Relaxed surfaces of La3IrO7 (Cmcm)

Miller indices refer to the conventional cell with roughly a = 11.2 Å, b = 7.4 Å, c = 7.6 Å. A slab's termination, or an adsorbate's site, needn't be the most stable one. Unless it was free, the lattice is the bulk crystal's, which may come from another functional.

A (101) slab (12 Ir, 36 La and 84 O atoms, net moment 2 μB), relaxed in r2SCAN with the first 42 atoms held:
132
Lattice="14.8969 0 0 -7.4481 13.5905 0 0 0 25.0972" pbc="T T F"
O 0.424 3.758 6.77
O 7.854 3.766 6.783
O 4.881 8.32 7.161
O 13.449 1.638 7.252
O 5.969 1.664 7.265
O -2.203 8.434 7.367
O 7.617 11.628 7.437
O 3.49 4.78 7.53
O 10.945 4.757 7.532
O 9.882 8.014 7.539
O 2.079 8.202 7.5
O 0.141 11.568 7.545
O 1.336 1.292 7.73
O 8.736 1.282 7.721
La 1.44 5.629 7.971
La 8.903 5.618 7.989
Ir -0.004 2.583 8.125
Ir 7.414 2.596 8.134
La -0.089 9.305 8.128
La -5.286 12.525 8.109
La 2.106 12.609 8.081
La 3.814 2.589 8.174
La 11.366 2.593 8.155
Ir 3.571 9.189 8.19
Ir -3.824 9.25 8.231
La 7.24 9.44 8.188
La -2.387 6.235 8.381
La 5.07 6.176 8.405
La -1.381 13.087 8.424
La 6.096 13.058 8.422
O -2.735 10.836 8.638
O -1.446 3.883 8.707
O 5.986 3.896 8.723
O 5.102 10.591 8.679
O 11.362 0.215 8.848
O 7.215 7.052 8.797
O 3.907 0.26 8.873
O -0.218 6.964 8.919
O -5.349 10.296 9.021
O 2.336 10.365 9.099
O 1.265 3.593 9.273
O 8.67 3.603 9.306
O 6.75 1.505 9.734
O -0.654 1.506 9.755
O -3.018 8.291 9.82
O 4.44 8.357 9.788
O 2.647 6.148 9.998
O -6.281 12.92 10.142
O 9.758 6.236 10.195
O 1.371 13.027 10.249
O -0.343 9.526 10.432
O 11.412 2.633 10.476
O 4.002 2.708 10.506
O 7.142 9.447 10.521
O -2.387 5.832 10.745
O 5.273 5.989 10.849
O -1.418 12.686 10.787
O 5.986 12.773 10.84
La -1.369 3.596 11.132
La 6.181 3.573 11.11
La 5.049 10.35 11.141
La 7.58 7.173 11.249
La -2.403 10.386 11.175
Ir -0.02 0.417 11.302
La 3.85 0.448 11.345
Ir 7.44 0.431 11.318
La 11.02 0.411 11.303
Ir -3.748 7.241 11.252
Ir 3.714 7.204 11.253
La 2.344 4.054 11.418
La -0.209 7.252 11.364
La 9.901 4.089 11.525
La 8.754 10.832 11.502
La 1.27 10.866 11.491
O 1.448 1.646 11.738
O 2.17 8.453 11.656
O 8.835 1.768 11.847
O 9.804 8.648 11.775
O 0.257 4.991 12.142
O 3.436 11.728 12.123
O -4.009 11.794 12.133
O 7.789 4.922 12.179
O 6.045 1.423 12.383
O -2.333 8.226 12.408
O 13.731 1.506 12.482
O 4.765 8.272 12.574
O 2.995 6.035 12.724
O 10.519 6.245 12.759
O -6.829 12.918 12.834
O 0.713 12.921 12.873
O 12.359 3.943 13.223
O -1.157 10.804 13.253
O 6.224 10.794 13.284
O 5.149 4.077 13.418
O 10.956 0.653 13.748
O 7.676 7.459 13.702
O 3.472 0.636 13.8
O 0.255 7.434 13.817
O 2.413 3.777 13.88
O 1.453 10.523 13.895
O 8.867 10.564 13.933
La 2.461 8.282 14.044
La 1.269 1.411 14.136
O 9.812 3.701 14.056
La 8.753 1.349 14.215
La 9.864 8.17 14.178
Ir 3.916 5.26 14.296
La 5.249 1.9 14.546
La 12.644 2.065 14.513
La 0.384 5.097 14.467
La 7.667 5.068 14.508
Ir 11.2 5.058 14.493
Ir 0.029 11.838 14.47
Ir 7.392 11.848 14.482
La -4.018 11.852 14.485
La 3.581 11.869 14.465
La -1.454 8.804 14.627
La 5.988 8.785 14.637
O 6.05 13.118 14.832
O -1.26 13.183 14.828
O -2.284 6.164 14.973
O 7.209 2.83 15.136
O -0.201 2.917 15.099
O 5.334 6.158 15.107
O -3.511 9.672 15.055
O 3.96 9.686 15.102
O 2.562 6.146 15.301
O -6.101 12.853 15.346
O 9.748 6.037 15.386
O 1.459 12.769 15.368
O -0.466 10.697 15.821
O 6.966 10.697 15.839

A (101) slab with O2H added as an adsorbate (1 H, 12 Ir, 36 La and 86 O atoms, net moment 0.8 μB), relaxed in r2SCAN with the first 42 atoms held:
135
Lattice="14.8969 0 0 -7.4481 13.5905 0 0 0 25.0972" pbc="T T F"
O 0.424 3.758 6.77
O 7.854 3.766 6.783
O 4.881 8.32 7.161
O 13.449 1.638 7.252
O 5.969 1.664 7.265
O -2.203 8.434 7.367
O 7.617 11.628 7.437
O 3.49 4.78 7.53
O 10.945 4.757 7.532
O 9.882 8.014 7.539
O 2.079 8.202 7.5
O 0.141 11.568 7.545
O 1.336 1.292 7.73
O 8.736 1.282 7.721
La 1.44 5.629 7.971
La 8.903 5.618 7.989
Ir -0.004 2.583 8.125
Ir 7.414 2.596 8.134
La -0.089 9.305 8.128
La -5.286 12.525 8.109
La 2.106 12.609 8.081
La 3.814 2.589 8.174
La 11.366 2.593 8.155
Ir 3.571 9.189 8.19
Ir -3.824 9.25 8.231
La 7.24 9.44 8.188
La -2.387 6.235 8.381
La 5.07 6.176 8.405
La -1.381 13.087 8.424
La 6.096 13.058 8.422
O -2.735 10.836 8.638
O -1.446 3.883 8.707
O 5.986 3.896 8.723
O 5.102 10.591 8.679
O 11.362 0.215 8.848
O 7.215 7.052 8.797
O 3.907 0.26 8.873
O -0.218 6.964 8.919
O -5.349 10.296 9.021
O 2.336 10.365 9.099
O 1.265 3.593 9.273
O 8.67 3.603 9.306
O -0.672 1.515 9.747
O 6.759 1.502 9.73
O -3.002 8.288 9.768
O 4.435 8.348 9.783
O 2.638 6.154 10.005
O 9.739 6.263 10.233
O -6.244 12.947 10.17
O 1.353 13.025 10.23
O -0.325 9.536 10.421
O 3.986 2.693 10.499
O 11.423 2.671 10.492
O 7.146 9.441 10.53
O -2.394 5.839 10.758
O -1.42 12.692 10.778
O 5.984 12.753 10.822
O 5.265 5.978 10.852
La 6.142 3.55 11.114
La -1.344 3.619 11.11
La 5.037 10.338 11.142
La -2.394 10.379 11.151
Ir -0.056 0.432 11.301
La 3.821 0.429 11.334
Ir 7.44 0.428 11.311
La 11.15 0.414 11.337
Ir -3.749 7.232 11.272
Ir 3.713 7.205 11.263
La 7.548 7.173 11.268
La 2.343 4.061 11.429
La -0.171 7.258 11.357
La 9.825 4.051 11.497
La 8.745 10.845 11.51
La 1.268 10.89 11.494
O 2.17 8.449 11.678
O 1.356 1.687 11.751
O 8.816 1.748 11.847
O 9.809 8.603 11.803
O 0.282 4.998 12.078
O 3.437 11.726 12.104
O -4.02 11.776 12.114
O 7.731 4.892 12.2
O -2.317 8.209 12.32
O 6.022 1.408 12.364
O 13.543 1.507 12.406
O 4.792 8.257 12.559
O 2.989 6.044 12.731
O 10.487 6.062 12.78
O -6.869 12.915 12.831
O 0.706 12.946 12.878
O -1.131 10.812 13.22
O 6.132 10.829 13.325
O 5.121 4.062 13.473
O -2.147 4.364 13.48
O 7.66 7.449 13.699
O 3.476 0.646 13.763
O 11.009 0.554 13.761
O 0.211 7.389 13.844
O 10.293 3.391 13.911
O 2.365 3.784 13.88
O 1.463 10.522 13.889
O 8.809 10.553 13.917
La 2.418 8.259 14.072
La 1.26 1.365 14.154
La 8.858 1.361 14.223
La 9.906 8.097 14.196
Ir 3.845 5.238 14.323
Ir 11.23 5.15 14.406
La 5.299 1.816 14.543
La 12.578 2.127 14.532
La 0.296 5.016 14.463
La 7.423 5.1 14.487
Ir 0.035 11.838 14.461
La 3.606 11.833 14.464
La -4.041 11.855 14.473
Ir 7.367 11.85 14.497
La -1.483 8.818 14.624
La 5.982 8.791 14.644
O -1.285 13.157 14.828
O 6.073 13.153 14.868
O -0.2 2.809 15.049
O -2.799 6.818 14.978
O -3.547 9.722 14.978
O 7.263 2.834 15.069
O 5.28 6.213 15.092
O 3.934 9.63 15.116
O 9.623 5.808 15.228
O 2.517 6.111 15.332
O -6.095 12.826 15.353
O 1.46 12.766 15.358
O -0.457 10.71 15.82
O 6.936 10.707 15.858
O 11.95 4.272 16.029
H -2.111 5.941 16.133
O -1.769 5.039 16.449

A (101) slab with O2H added as an adsorbate (1 H, 12 Ir, 36 La and 86 O atoms, net moment 3 μB), relaxed in r2SCAN with the first 42 atoms held:
135
Lattice="14.8969 0 0 -7.4481 13.5905 0 0 0 25.0972" pbc="T T F"
O 0.424 3.758 6.77
O 7.854 3.766 6.783
O 4.881 8.32 7.161
O 13.449 1.638 7.252
O 5.969 1.664 7.265
O -2.203 8.434 7.367
O 7.617 11.628 7.437
O 3.49 4.78 7.53
O 10.945 4.757 7.532
O 9.882 8.014 7.539
O 2.079 8.202 7.5
O 0.141 11.568 7.545
O 1.336 1.292 7.73
O 8.736 1.282 7.721
La 1.44 5.629 7.971
La 8.903 5.618 7.989
Ir -0.004 2.583 8.125
Ir 7.414 2.596 8.134
La -0.089 9.305 8.128
La -5.286 12.525 8.109
La 2.106 12.609 8.081
La 3.814 2.589 8.174
La 11.366 2.593 8.155
Ir 3.571 9.189 8.19
Ir -3.824 9.25 8.231
La 7.24 9.44 8.188
La -2.387 6.235 8.381
La 5.07 6.176 8.405
La -1.381 13.087 8.424
La 6.096 13.058 8.422
O -2.735 10.836 8.638
O -1.446 3.883 8.707
O 5.986 3.896 8.723
O 5.102 10.591 8.679
O 11.362 0.215 8.848
O 7.215 7.052 8.797
O 3.907 0.26 8.873
O -0.218 6.964 8.919
O -5.349 10.296 9.021
O 2.336 10.365 9.099
O 1.265 3.593 9.273
O 8.67 3.603 9.306
O -0.677 1.515 9.752
O 6.799 1.505 9.761
O -3.011 8.291 9.765
O 4.437 8.354 9.781
O 2.641 6.164 9.995
O -6.303 12.909 10.137
O 9.728 6.276 10.236
O 1.413 13.018 10.233
O -0.335 9.531 10.415
O 3.993 2.697 10.491
O 11.416 2.667 10.492
O 7.138 9.455 10.527
O -2.41 5.842 10.759
O -1.418 12.682 10.766
O 5.255 5.985 10.854
O 5.974 12.789 10.861
La -1.363 3.61 11.13
La 6.135 3.561 11.135
La -2.404 10.383 11.146
La 5.028 10.351 11.143
Ir -0.044 0.427 11.308
Ir 7.427 0.438 11.317
La 11.018 0.415 11.301
Ir -3.753 7.234 11.282
Ir 3.706 7.217 11.26
La 7.535 7.187 11.264
La -0.175 7.267 11.346
La 3.846 0.438 11.361
La 2.352 4.068 11.411
La 9.815 4.077 11.473
La 8.743 10.842 11.519
La 1.258 10.891 11.47
O 1.407 1.641 11.711
O 2.159 8.461 11.67
O 9.801 8.593 11.826
O 8.804 1.785 11.861
O 0.287 5.003 12.045
O 3.42 11.726 12.108
O -4.026 11.778 12.125
O 7.721 4.924 12.189
O -2.317 8.208 12.32
O 5.967 1.442 12.382
O 13.691 1.542 12.484
O 4.776 8.271 12.557
O 2.968 6.06 12.723
O 10.508 6.087 12.812
O -6.853 12.907 12.838
O 0.634 12.963 12.845
O -1.152 10.802 13.221
O 6.13 10.833 13.318
O 5.09 4.075 13.478
O -2.079 4.277 13.506
O 10.985 0.585 13.732
O 7.632 7.47 13.698
O 3.449 0.647 13.796
O 10.275 3.479 13.822
O 0.194 7.396 13.824
O 2.324 3.793 13.85
O 1.448 10.55 13.872
O 8.793 10.548 13.935
La 2.398 8.275 14.065
La 1.23 1.378 14.153
La 8.857 1.414 14.234
La 9.865 8.063 14.228
Ir 3.809 5.251 14.319
La 0.264 5.008 14.4
Ir 11.221 5.124 14.409
La 5.285 1.821 14.544
La 7.386 5.131 14.479
La -4.066 11.847 14.483
Ir 0.008 11.842 14.455
Ir 7.352 11.844 14.507
La 3.592 11.859 14.455
La 12.6 2.106 14.565
La -1.51 8.798 14.623
La 5.955 8.804 14.653
O -1.327 13.139 14.833
O -2.797 6.71 14.944
O 6.046 13.141 14.868
O -3.568 9.689 14.985
O 7.261 2.855 15.084
O 5.238 6.247 15.08
O 3.908 9.654 15.105
O -0.185 2.835 15.152
O 9.544 5.769 15.286
O 2.477 6.118 15.322
O 1.427 12.793 15.33
O -6.12 12.831 15.359
O -0.462 10.699 15.802
O 6.914 10.705 15.873
O 11.772 4.099 16.004
H 9.951 4.186 16.487
O 10.614 3.477 16.644

A (101) slab (12 Ir, 36 La and 84 O atoms, net moment 2 μB), relaxed in r2SCAN with the first 42 atoms held:
132
Lattice="14.8969 0 0 -7.4481 13.5905 0 0 0 25.0972" pbc="T T F"
O 0.424 3.758 6.77
O 7.854 3.766 6.783
O 4.881 8.32 7.161
O 13.449 1.638 7.252
O 5.969 1.664 7.265
O -2.203 8.434 7.367
O 7.617 11.628 7.437
O 3.49 4.78 7.53
O 10.945 4.757 7.532
O 9.882 8.014 7.539
O 2.079 8.202 7.5
O 0.141 11.568 7.545
O 1.336 1.292 7.73
O 8.736 1.282 7.721
La 1.44 5.629 7.971
La 8.903 5.618 7.989
Ir -0.004 2.583 8.125
Ir 7.414 2.596 8.134
La -0.089 9.305 8.128
La -5.286 12.525 8.109
La 2.106 12.609 8.081
La 3.814 2.589 8.174
La 11.366 2.593 8.155
Ir 3.571 9.189 8.19
Ir -3.824 9.25 8.231
La 7.24 9.44 8.188
La -2.387 6.235 8.381
La 5.07 6.176 8.405
La -1.381 13.087 8.424
La 6.096 13.058 8.422
O -2.735 10.836 8.638
O -1.446 3.883 8.707
O 5.986 3.896 8.723
O 5.102 10.591 8.679
O 11.362 0.215 8.848
O 7.215 7.052 8.797
O 3.907 0.26 8.873
O -0.218 6.964 8.919
O -5.349 10.296 9.021
O 2.336 10.365 9.099
O 1.265 3.593 9.273
O 8.67 3.603 9.306
O -0.662 1.517 9.756
O 6.794 1.508 9.764
O -2.989 8.32 9.756
O 4.437 8.356 9.785
O 2.658 6.149 9.989
O -6.292 12.919 10.139
O 9.738 6.261 10.204
O 1.406 13.012 10.226
O -0.344 9.529 10.421
O 3.991 2.699 10.493
O 11.409 2.666 10.502
O 7.134 9.447 10.524
O -2.403 5.848 10.758
O -1.424 12.683 10.767
O 5.976 12.784 10.846
O 5.273 5.992 10.854
La -1.367 3.61 11.128
La 6.137 3.571 11.143
La -2.412 10.392 11.147
La 5.035 10.351 11.14
Ir -3.768 7.248 11.245
Ir -0.037 0.425 11.306
Ir 7.424 0.436 11.311
La 10.994 0.408 11.286
Ir 3.709 7.208 11.254
La 7.543 7.177 11.261
La -0.201 7.266 11.344
La 3.839 0.444 11.363
La 2.342 4.055 11.426
La 9.838 4.089 11.513
La 8.735 10.842 11.509
La 1.265 10.875 11.458
O 1.42 1.642 11.738
O 2.157 8.447 11.654
O 9.784 8.622 11.764
O 8.811 1.786 11.858
O 0.268 5.009 12.061
O 3.419 11.722 12.108
O -4.033 11.781 12.13
O 7.748 4.908 12.212
O -2.361 8.21 12.348
O 5.973 1.445 12.388
O 13.701 1.534 12.486
O 4.763 8.27 12.565
O 2.973 6.046 12.717
O 10.463 6.151 12.747
O -6.862 12.913 12.839
O 0.636 12.937 12.824
O -1.181 10.811 13.24
O 6.144 10.815 13.31
O 5.064 4.066 13.432
O -2.15 4.154 13.461
O 10.954 0.604 13.718
O 7.636 7.471 13.691
O 3.443 0.634 13.813
O 0.199 7.409 13.805
O 2.3 3.792 13.87
O 1.431 10.532 13.864
O 8.809 10.558 13.929
O 10.147 3.523 14.046
La 2.406 8.265 14.045
La 1.235 1.402 14.164
La 8.786 1.372 14.211
La 9.868 8.078 14.171
Ir 3.821 5.248 14.319
La 0.193 5.024 14.397
La 3.595 11.853 14.445
La 5.254 1.867 14.537
La 12.609 2.076 14.504
La 7.521 5.113 14.523
Ir 11.232 5.094 14.51
La -4.07 11.836 14.483
Ir 0.009 11.839 14.452
Ir 7.354 11.849 14.493
La -1.489 8.803 14.631
La 5.954 8.788 14.645
O 6.027 13.133 14.848
O -1.277 13.178 14.833
O -2.52 6.473 15.014
O -3.55 9.666 15.007
O 7.238 2.847 15.098
O 5.274 6.177 15.092
O 3.91 9.654 15.099
O -0.223 2.843 15.189
O 9.612 5.933 15.307
O 2.492 6.125 15.316
O 1.447 12.776 15.323
O -6.131 12.838 15.358
O -0.467 10.705 15.807
O 6.915 10.706 15.852

A (101) slab with OH added as an adsorbate (1 H, 12 Ir, 36 La and 85 O atoms, net moment 2.7 μB), relaxed in r2SCAN with the first 42 atoms held:
134
Lattice="14.8969 0 0 -7.4481 13.5905 0 0 0 25.0972" pbc="T T F"
O 0.424 3.758 6.77
O 7.854 3.766 6.783
O 4.881 8.32 7.161
O 13.449 1.638 7.252
O 5.969 1.664 7.265
O -2.203 8.434 7.367
O 7.617 11.628 7.437
O 3.49 4.78 7.53
O 10.945 4.757 7.532
O 9.882 8.014 7.539
O 2.079 8.202 7.5
O 0.141 11.568 7.545
O 1.336 1.292 7.73
O 8.736 1.282 7.721
La 1.44 5.629 7.971
La 8.903 5.618 7.989
Ir -0.004 2.583 8.125
Ir 7.414 2.596 8.134
La -0.089 9.305 8.128
La -5.286 12.525 8.109
La 2.106 12.609 8.081
La 3.814 2.589 8.174
La 11.366 2.593 8.155
Ir 3.571 9.189 8.19
Ir -3.824 9.25 8.231
La 7.24 9.44 8.188
La -2.387 6.235 8.381
La 5.07 6.176 8.405
La -1.381 13.087 8.424
La 6.096 13.058 8.422
O -2.735 10.836 8.638
O -1.446 3.883 8.707
O 5.986 3.896 8.723
O 5.102 10.591 8.679
O 11.362 0.215 8.848
O 7.215 7.052 8.797
O 3.907 0.26 8.873
O -0.218 6.964 8.919
O -5.349 10.296 9.021
O 2.336 10.365 9.099
O 1.265 3.593 9.273
O 8.67 3.603 9.306
O -0.643 1.51 9.75
O 6.758 1.508 9.728
O -3.026 8.29 9.747
O 4.435 8.34 9.783
O 2.657 6.159 10.041
O 9.745 6.253 10.208
O -6.137 12.957 10.196
O 1.343 13.011 10.231
O -0.345 9.525 10.425
O 3.965 2.694 10.483
O 11.429 2.681 10.491
O 7.148 9.448 10.507
O -2.406 5.831 10.796
O 5.255 6.01 10.832
O -1.431 12.667 10.773
O 5.985 12.715 10.787
La 6.114 3.537 11.125
La -1.319 3.575 11.111
La 5.059 10.404 11.121
La 7.546 7.188 11.237
La -2.414 10.393 11.155
Ir -0.038 0.432 11.309
La 3.729 0.435 11.333
Ir 7.414 0.419 11.305
La 11.168 0.404 11.329
Ir -3.759 7.228 11.279
Ir 3.705 7.23 11.258
La 9.773 4.023 11.433
La -0.191 7.255 11.37
La 2.366 4.055 11.482
La 1.258 10.882 11.492
La 8.724 10.88 11.505
O 2.135 8.417 11.688
O 1.372 1.739 11.816
O 8.818 1.756 11.822
O 9.811 8.612 11.788
O 0.282 5.001 12.076
O 3.411 11.721 12.113
O -4.029 11.769 12.137
O 7.72 4.913 12.177
O -2.344 8.19 12.338
O 6.023 1.404 12.355
O 13.479 1.505 12.416
O 4.732 8.332 12.488
O 3.09 6.117 12.785
O 10.383 6.141 12.771
O -6.88 12.925 12.851
O 0.655 12.905 12.866
O 4.985 4.027 13.322
O -1.225 10.807 13.261
O 6.158 10.807 13.301
O 7.597 7.526 13.626
O -2.06 4.276 13.678
O 10.938 0.549 13.754
O 3.47 0.636 13.792
O 0.175 7.378 13.848
O 10.357 3.474 13.903
O 2.277 3.714 13.9
O 1.394 10.495 13.886
O 8.828 10.552 13.915
La 2.39 8.188 14.097
La 8.769 1.329 14.169
La 1.271 1.368 14.201
La 9.792 8.16 14.207
Ir 11.202 5.202 14.268
La 0.234 4.978 14.442
Ir 3.749 5.077 14.394
La 12.628 1.973 14.485
La 7.341 5.177 14.457
Ir -0.02 11.827 14.472
La 3.521 11.814 14.465
Ir 7.368 11.827 14.493
La -4.018 11.851 14.482
La 5.236 1.908 14.594
La -1.498 8.823 14.643
La 5.9 8.758 14.638
O 5.202 6.326 14.926
O -2.732 6.639 14.939
O 6.046 13.117 14.867
O -1.306 13.16 14.852
O 7.272 2.882 14.974
O -3.561 9.679 15.026
O 9.516 5.909 15.102
O 3.862 9.628 15.117
O -0.23 2.788 15.185
O 2.406 6.01 15.33
O -6.102 12.796 15.364
O 1.416 12.758 15.355
O -0.5 10.699 15.841
O 6.936 10.664 15.84
O 4.252 3.9 15.941
H 4.68 4.489 16.574

A (101) slab with OH added as an adsorbate (1 H, 12 Ir, 36 La and 85 O atoms, net moment 2.7 μB), relaxed in r2SCAN with the first 42 atoms held:
134
Lattice="14.8969 0 0 -7.4481 13.5905 0 0 0 25.0972" pbc="T T F"
O 0.424 3.758 6.77
O 7.854 3.766 6.783
O 4.881 8.32 7.161
O 13.449 1.638 7.252
O 5.969 1.664 7.265
O -2.203 8.434 7.367
O 7.617 11.628 7.437
O 3.49 4.78 7.53
O 10.945 4.757 7.532
O 9.882 8.014 7.539
O 2.079 8.202 7.5
O 0.141 11.568 7.545
O 1.336 1.292 7.73
O 8.736 1.282 7.721
La 1.44 5.629 7.971
La 8.903 5.618 7.989
Ir -0.004 2.583 8.125
Ir 7.414 2.596 8.134
La -0.089 9.305 8.128
La -5.286 12.525 8.109
La 2.106 12.609 8.081
La 3.814 2.589 8.174
La 11.366 2.593 8.155
Ir 3.571 9.189 8.19
Ir -3.824 9.25 8.231
La 7.24 9.44 8.188
La -2.387 6.235 8.381
La 5.07 6.176 8.405
La -1.381 13.087 8.424
La 6.096 13.058 8.422
O -2.735 10.836 8.638
O -1.446 3.883 8.707
O 5.986 3.896 8.723
O 5.102 10.591 8.679
O 11.362 0.215 8.848
O 7.215 7.052 8.797
O 3.907 0.26 8.873
O -0.218 6.964 8.919
O -5.349 10.296 9.021
O 2.336 10.365 9.099
O 1.265 3.593 9.273
O 8.67 3.603 9.306
O -0.677 1.504 9.745
O 6.761 1.508 9.737
O -3.027 8.285 9.745
O 4.461 8.337 9.799
O 2.601 6.159 10.047
O 9.743 6.257 10.22
O -6.249 12.94 10.171
O 1.367 13.01 10.242
O -0.338 9.515 10.428
O 3.969 2.683 10.493
O 11.424 2.675 10.498
O 7.161 9.455 10.513
O -2.409 5.814 10.793
O 5.256 5.976 10.828
O -1.437 12.668 10.776
O 5.999 12.755 10.84
La -1.328 3.582 11.106
La 6.116 3.555 11.127
La 5.05 10.353 11.13
La 7.509 7.185 11.247
La -2.404 10.368 11.159
Ir -0.043 0.424 11.31
Ir 7.431 0.416 11.308
La 11.074 0.402 11.318
Ir -3.746 7.221 11.282
Ir 3.719 7.219 11.258
La 3.882 0.429 11.36
La 9.778 4.033 11.438
La -0.133 7.24 11.355
La 2.394 4.097 11.468
La 1.283 10.849 11.485
La 8.743 10.855 11.522
O 2.157 8.426 11.694
O 1.326 1.693 11.765
O 8.848 1.751 11.827
O 9.841 8.616 11.802
O 0.288 4.974 12.078
O 3.427 11.714 12.109
O -4.015 11.771 12.122
O 7.726 4.911 12.185
O -2.311 8.169 12.328
O 6.038 1.404 12.359
O 13.541 1.487 12.42
O 4.799 8.308 12.506
O 3.094 6.082 12.806
O 10.406 6.131 12.777
O -6.845 12.917 12.858
O 0.683 12.888 12.851
O 5.002 4.009 13.345
O -1.219 10.807 13.26
O 6.176 10.807 13.305
O 7.618 7.511 13.635
O 10.949 0.546 13.747
O -2.045 4.248 13.682
O 3.499 0.63 13.79
O 0.199 7.355 13.844
O 10.365 3.463 13.919
O 2.284 3.685 13.893
O 1.404 10.476 13.882
O 8.841 10.54 13.927
La 2.423 8.154 14.094
La 1.293 1.345 14.209
La 8.768 1.307 14.177
La 9.809 8.14 14.22
Ir 11.215 5.183 14.277
La 0.254 4.96 14.441
Ir 3.753 5.058 14.411
La 12.639 1.953 14.496
La 7.346 5.168 14.467
La -4.006 11.834 14.477
Ir 0.004 11.815 14.465
La 3.548 11.8 14.461
Ir 7.376 11.812 14.504
La 5.247 1.918 14.625
La 5.911 8.736 14.638
La -1.472 8.807 14.627
O -1.252 13.178 14.844
O 5.208 6.309 14.945
O -2.715 6.624 14.938
O 6.057 13.111 14.868
O 7.288 2.867 14.99
O -3.537 9.669 15.015
O 9.528 5.896 15.112
O 3.876 9.618 15.114
O -0.216 2.755 15.183
O 2.412 5.983 15.356
O 1.446 12.738 15.35
O -6.084 12.786 15.368
O -0.491 10.695 15.833
O 6.943 10.66 15.856
O 4.249 3.876 15.965
H 4.673 4.457 16.608

A (101) slab with O added as an adsorbate (12 Ir, 36 La and 85 O atoms), relaxed in r2SCAN with the first 42 atoms held:
133
Lattice="14.8969 0 0 -7.4481 13.5905 0 0 0 25.0972" pbc="T T F"
O 0.424 3.758 6.77
O 7.854 3.766 6.783
O 4.881 8.32 7.161
O 13.449 1.638 7.252
O 5.969 1.664 7.265
O -2.203 8.434 7.367
O 7.617 11.628 7.437
O 3.49 4.78 7.53
O 10.945 4.757 7.532
O 9.882 8.014 7.539
O 2.079 8.202 7.5
O 0.141 11.568 7.545
O 1.336 1.292 7.73
O 8.736 1.282 7.721
La 1.44 5.629 7.971
La 8.903 5.618 7.989
Ir -0.004 2.583 8.125
Ir 7.414 2.596 8.134
La -0.089 9.305 8.128
La -5.286 12.525 8.109
La 2.106 12.609 8.081
La 3.814 2.589 8.174
La 11.366 2.593 8.155
Ir 3.571 9.189 8.19
Ir -3.824 9.25 8.231
La 7.24 9.44 8.188
La -2.387 6.235 8.381
La 5.07 6.176 8.405
La -1.381 13.087 8.424
La 6.096 13.058 8.422
O -2.735 10.836 8.638
O -1.446 3.883 8.707
O 5.986 3.896 8.723
O 5.102 10.591 8.679
O 11.362 0.215 8.848
O 7.215 7.052 8.797
O 3.907 0.26 8.873
O -0.218 6.964 8.919
O -5.349 10.296 9.021
O 2.336 10.365 9.099
O 1.265 3.593 9.273
O 8.67 3.603 9.306
O -0.671 1.509 9.748
O 6.76 1.504 9.733
O -3.037 8.283 9.746
O 4.467 8.331 9.805
O 2.6 6.157 10.045
O 9.732 6.252 10.226
O -6.243 12.944 10.173
O 1.371 13.007 10.244
O -0.338 9.515 10.425
O 3.965 2.683 10.488
O 11.422 2.674 10.498
O 7.162 9.453 10.518
O -2.414 5.813 10.786
O 5.261 5.974 10.827
O -1.431 12.663 10.776
O 5.999 12.76 10.829
La 6.116 3.547 11.134
La -1.326 3.587 11.11
La 5.048 10.358 11.126
La -2.403 10.363 11.157
Ir -0.04 0.426 11.307
Ir 7.43 0.412 11.308
La 11.081 0.4 11.319
Ir -3.749 7.215 11.284
Ir 3.719 7.213 11.259
La 7.491 7.18 11.253
La 3.878 0.433 11.361
La 9.778 4.031 11.436
La -0.125 7.244 11.351
La 2.408 4.114 11.465
La 1.276 10.852 11.49
La 8.751 10.85 11.519
O 2.158 8.42 11.693
O 1.32 1.695 11.777
O 8.851 1.743 11.826
O 9.83 8.606 11.81
O 0.295 4.979 12.07
O 3.42 11.712 12.109
O -4.008 11.77 12.123
O 7.729 4.906 12.207
O -2.316 8.161 12.324
O 6.04 1.392 12.353
O 13.532 1.481 12.408
O 4.811 8.316 12.502
O 3.116 6.09 12.838
O 10.412 6.129 12.779
O -6.839 12.915 12.843
O 0.667 12.887 12.866
O 4.979 3.972 13.299
O -1.223 10.782 13.256
O 6.166 10.832 13.313
O -2.059 4.236 13.627
O 7.593 7.494 13.662
O 10.95 0.533 13.757
O 3.49 0.64 13.78
O 0.193 7.363 13.828
O 10.354 3.452 13.941
O 2.281 3.713 13.88
O 1.407 10.485 13.887
O 8.834 10.536 13.92
La 2.43 8.126 14.097
La 1.288 1.339 14.216
La 8.768 1.304 14.177
La 9.798 8.139 14.22
Ir 11.206 5.169 14.281
La 0.228 4.979 14.435
La 12.638 1.959 14.487
Ir 3.745 4.992 14.471
La 7.355 5.151 14.482
La -3.962 11.84 14.473
Ir -0.019 11.803 14.47
La 3.495 11.79 14.462
Ir 7.397 11.833 14.497
La 5.231 1.94 14.635
La -1.479 8.791 14.632
La 5.92 8.799 14.617
O -1.325 13.117 14.842
O 5.103 6.275 14.866
O -2.703 6.594 14.946
O 6.121 13.164 14.865
O 7.298 2.87 14.973
O -3.546 9.658 15.007
O 9.521 5.887 15.116
O 3.877 9.614 15.118
O -0.216 2.769 15.168
O 2.361 5.968 15.343
O 1.406 12.743 15.364
O -6.049 12.782 15.357
O 4.19 3.829 15.82
O -0.496 10.666 15.833
O 6.947 10.69 15.85
